Relaxed structures: P6/mmm YSi2(10-10) on I-42d AgGaS2(110)

8 cells of YSi2(10-10) on 3 of AgGaS2(110), with [1-210] along [1-10]; the film is strained by −0.3% and −2.7% in the plane and +1.4% along its normal. The learned potential PET-MAD placed the film on the substrate, for up to three pairs of terminations. DFT then relaxed up to 6 Å on each side of the interface, with the rest of the substrate held and the rest of the film rigid, and the same atoms of each slab alone.

The interface (33 Ag, 33 Ga, 66 S, 64 Si and 32 Y atoms), relaxed in r2SCAN+rVV10:
228
Lattice="5.0131 6.375 0 -14.6668 6.375 0 0 0 50.4" pbc="T T F"
S -10.27 5.71 7.433
S -3.71 5.71 7.433
S 2.85 5.71 7.433
S 0.042 2.32 8.087
S -8.064 8.695 8.087
S -1.504 8.695 8.087
Ag -4.293 3.533 8.406
Ag 2.267 3.533 8.406
Ag -5.84 9.908 8.406
Ga -8.569 6.538 8.461
Ga -2.009 6.538 8.461
Ga 4.551 6.538 8.461
Ag -11.163 6.259 9.739
Ag -4.603 6.259 9.739
Ag 1.957 6.259 9.739
S -7.124 5.521 9.851
S -0.564 5.521 9.851
S -8.671 11.896 9.851
Ga -7.351 3.246 9.977
Ga -0.791 3.246 9.977
Ga -8.898 9.621 9.977
S -2.923 2.438 10.197
S -11.03 8.813 10.197
S -4.47 8.813 10.197
S 0.32 2.533 11.861
S -7.787 8.908 11.861
S -1.227 8.908 11.861
Ag -0.023 0.018 12.037
Ga -4.063 3.181 12.021
Ga 2.497 3.181 12.021
Ag -8.129 6.393 12.037
Ag -1.569 6.393 12.037
Ga -5.61 9.556 12.021
S -10.494 5.462 12.134
S -3.934 5.462 12.134
S 2.626 5.462 12.134
S -3.135 2.27 13.889
S -11.242 8.645 13.889
S -4.682 8.645 13.889
Ag -7.333 3.188 14.043
Ag -0.773 3.188 14.043
Ga -11.387 6.375 14.043
Ga -4.827 6.375 14.043
Ga 1.733 6.375 14.043
Ag -8.88 9.563 14.043
S -6.999 5.699 14.196
S -0.439 5.699 14.196
S -8.545 12.074 14.196
S -10.279 5.699 15.917
S -3.719 5.699 15.917
S 2.841 5.699 15.917
Ga 0 0 16.07
Ag -4.053 3.188 16.07
Ag 2.507 3.188 16.07
Ga -8.107 6.375 16.07
Ga -1.547 6.375 16.07
Ag -5.6 9.562 16.07
S 0.145 2.27 16.224
S -7.962 8.645 16.224
S -1.402 8.645 16.224
S -7.188 5.457 17.944
S -0.629 5.457 17.944
S -8.735 11.832 17.944
Ga -7.333 3.188 18.098
Ga -0.773 3.188 18.098
Ag -11.387 6.375 18.098
Ag -4.827 6.375 18.098
Ag 1.733 6.375 18.098
Ga -8.88 9.563 18.098
S -2.945 2.511 18.251
S -11.052 8.886 18.251
S -4.492 8.886 18.251
S 0.335 2.511 19.972
S -7.772 8.886 19.972
S -1.212 8.886 19.972
Ag 0 0 20.125
Ga -4.053 3.188 20.125
Ga 2.507 3.188 20.125
Ag -8.107 6.375 20.125
Ag -1.547 6.375 20.125
Ga -5.6 9.562 20.125
S -10.468 5.457 20.279
S -3.908 5.457 20.279
S 2.651 5.457 20.279
S -3.135 2.27 21.999
S -11.242 8.645 21.999
S -4.682 8.645 21.999
Ag -7.333 3.188 22.153
Ag -0.773 3.188 22.153
Ga -11.387 6.375 22.153
Ga -4.827 6.375 22.153
Ga 1.733 6.375 22.153
Ag -8.88 9.563 22.153
S -6.999 5.699 22.306
S -0.439 5.699 22.306
S -8.545 12.074 22.306
S -3.729 5.731 24.035
S 2.904 5.756 24.005
S -10.297 5.706 24.091
Ga 0.069 0.088 24.176
Ag -4.038 3.238 24.172
Ga -8.122 6.365 24.181
Ga -1.546 6.39 24.181
S -7.879 8.627 24.219
Ag -12.051 9.665 24.162
S 0.259 2.352 24.303
S -1.371 8.663 24.293
Ag -5.5 9.55 24.354
Ga -8.973 9.577 25.991
S -8.646 11.84 26
S -7.245 5.448 26.132
Ag 1.565 6.274 26.069
S -2.764 2.388 26.171
Ga -7.221 3.154 26.218
Ga -0.671 3.237 26.184
S -0.803 5.516 26.154
Ag -4.897 6.417 26.184
S -11.033 8.669 26.22
S -4.339 8.849 26.59
Ag -11.127 6.069 26.667
S -7.527 8.817 27.518
S -0.911 8.778 27.924
Ag -0.217 0.105 27.969
Ga -11.997 9.649 28.046
S 0.451 2.588 28.068
Ga -3.744 2.994 28.092
S 2.524 5.506 28.262
S -3.997 5.242 28.401
Ag -7.497 6.316 28.581
Ag -1.618 6.456 28.589
Ga -4.906 9.022 28.822
S -10.613 5.022 28.975
Si -7.17 9.804 29.426
Si -5.737 4.979 29.818
Si -2.592 2.198 30.041
Si -10.87 8.832 29.984
Si -0.067 5.405 30.142
Si -8.971 7.438 30.241
Si -3.19 8.031 30.196
Si -9.056 12.426 30.239
Y 0.061 2.652 31.043
Y 2.654 5.871 31.02
Y -0.466 8.328 31.126
Y -8.471 4.5 31.194
Y -2.932 5.2 31.164
Y -6.043 7.582 31.315
Y -11.527 6.495 31.444
Y -8.892 9.968 31.671
Si -5.655 4.743 32.122
Si -11.792 9.444 32.057
Si -2.712 2.357 32.32
Si -0.186 5.516 32.403
Si -14.387 6.376 32.451
Si -8.753 7.138 32.508
Si -3.239 8.008 32.463
Si -6.128 10.26 32.465
Si -6.902 3.25 33.551
Si -1.467 3.926 33.58
Si -9.964 5.499 33.646
Si -4.496 6.311 33.585
Si 1.063 7.149 33.587
Si -13.042 7.993 33.587
Si -10.681 11.1 33.618
Si -7.413 8.689 33.677
Y -1.191 1.165 34.817
Y -4.22 3.557 34.803
Y 1.286 4.36 34.829
Y -7.241 5.942 34.83
Y -1.709 6.755 34.8
Y -10.301 8.319 34.822
Y -7.777 11.518 34.837
Y -4.702 9.142 34.875
Si -6.985 3.151 35.934
Si -1.438 3.948 35.934
Si -10.025 5.541 35.934
Si -4.478 6.338 35.934
Si 1.068 7.135 35.934
Si -13.065 7.932 35.934
Si -7.518 8.729 35.934
Si -10.558 11.119 35.934
Si -2.692 2.353 37.136
Si -5.732 4.744 37.136
Si -0.185 5.541 37.136
Si -14.319 6.338 37.136
Si -8.772 7.135 37.136
Si -3.225 7.931 37.136
Si -11.812 9.525 37.136
Si -6.266 10.322 37.136
Y 0.081 2.751 38.256
Y -8.505 4.345 38.256
Y -2.959 5.142 38.256
Y 2.588 5.939 38.256
Y -11.545 6.736 38.256
Y -5.999 7.532 38.256
Y -0.452 8.329 38.256
Y -9.039 9.923 38.256
Si -2.691 2.35 39.463
Si -5.731 4.741 39.463
Si -0.185 5.538 39.463
Si -14.318 6.335 39.463
Si -8.771 7.132 39.463
Si -3.225 7.929 39.463
Si -11.811 9.522 39.463
Si -6.265 10.319 39.463
Si -6.988 3.152 40.679
Si -1.441 3.949 40.679
Si -10.028 5.542 40.679
Si -4.481 6.339 40.679
Si 1.065 7.136 40.679
Si -13.068 7.933 40.679
Si -7.521 8.73 40.679
Si -10.561 11.12 40.679
Y -1.171 1.157 41.875
Y -4.211 3.547 41.875
Y 1.335 4.344 41.875
Y -7.251 5.938 41.875
Y -1.705 6.735 41.875
Y -10.291 8.329 41.875
Y -4.745 9.126 41.875
Y -7.785 11.516 41.875
Si -6.986 3.145 42.964
Si -1.44 3.942 42.964
Si -10.027 5.536 42.964
Si -4.48 6.333 42.964
Si 1.067 7.13 42.964
Si -13.067 7.927 42.964
Si -7.52 8.723 42.964
Si -10.56 11.114 42.964

The strained slab of P6/mmm YSi2(10-10) alone (64 Si and 32 Y atoms), relaxed in r2SCAN+rVV10:
96
Lattice="5.0131 6.375 0 -14.6668 6.375 0 0 0 25.92" pbc="T T F"
Si -2.687 2.354 6.586
Si -5.727 4.745 6.586
Si -0.18 5.542 6.586
Si -14.314 6.339 6.586
Si -8.767 7.135 6.586
Si -3.221 7.932 6.586
Si -11.807 9.526 6.586
Si -6.261 10.323 6.586
Y 0.086 2.753 7.714
Y -8.501 4.347 7.714
Y -2.954 5.144 7.714
Y 2.593 5.941 7.714
Y -11.541 6.737 7.714
Y -5.994 7.534 7.714
Y -0.448 8.331 7.714
Y -9.034 9.925 7.714
Si -2.688 2.355 8.855
Si -5.728 4.746 8.855
Si -0.181 5.543 8.855
Si -14.315 6.339 8.855
Si -8.768 7.136 8.855
Si -3.221 7.933 8.855
Si -11.808 9.527 8.855
Si -6.262 10.324 8.855
Si -6.98 3.151 10.062
Si -1.433 3.947 10.062
Si -10.02 5.541 10.062
Si -4.473 6.338 10.062
Si 1.074 7.135 10.062
Si -13.06 7.932 10.062
Si -7.513 8.729 10.062
Si -10.553 11.119 10.062
Y -1.167 1.159 11.264
Y -4.207 3.549 11.264
Y 1.34 4.346 11.264
Y -7.247 5.94 11.264
Y -1.7 6.737 11.264
Y -10.287 8.331 11.264
Y -4.74 9.127 11.264
Y -7.78 11.518 11.264
Si -6.98 3.151 12.359
Si -1.434 3.948 12.359
Si -10.02 5.542 12.359
Si -4.474 6.338 12.359
Si 1.073 7.135 12.359
Si -13.06 7.932 12.359
Si -7.514 8.729 12.359
Si -10.554 11.12 12.359
Si -2.687 2.354 13.561
Si -5.727 4.744 13.561
Si -0.181 5.541 13.561
Si -14.314 6.338 13.561
Si -8.768 7.135 13.561
Si -3.221 7.932 13.561
Si -11.808 9.525 13.561
Si -6.261 10.322 13.561
Y 0.086 2.751 14.681
Y -8.501 4.345 14.681
Y -2.954 5.142 14.681
Y 2.593 5.939 14.681
Y -11.541 6.736 14.681
Y -5.994 7.533 14.681
Y -0.448 8.33 14.681
Y -9.034 9.923 14.681
Si -2.687 2.35 15.888
Si -5.727 4.741 15.888
Si -0.18 5.538 15.888
Si -14.313 6.335 15.888
Si -8.767 7.132 15.888
Si -3.22 7.929 15.888
Si -11.807 9.522 15.888
Si -6.26 10.319 15.888
Si -6.983 3.152 17.104
Si -1.437 3.949 17.104
Si -10.023 5.543 17.104
Si -4.477 6.339 17.104
Si 1.07 7.136 17.104
Si -13.064 7.933 17.104
Si -7.517 8.73 17.104
Si -10.557 11.121 17.104
Y -1.167 1.157 18.3
Y -4.207 3.548 18.3
Y 1.34 4.345 18.3
Y -7.247 5.938 18.3
Y -1.7 6.735 18.3
Y -10.287 8.329 18.3
Y -4.74 9.126 18.3
Y -7.78 11.516 18.3
Si -6.982 3.146 19.389
Si -1.435 3.942 19.389
Si -10.022 5.536 19.389
Si -4.475 6.333 19.389
Si 1.071 7.13 19.389
Si -13.062 7.927 19.389
Si -7.515 8.724 19.389
Si -10.556 11.114 19.389
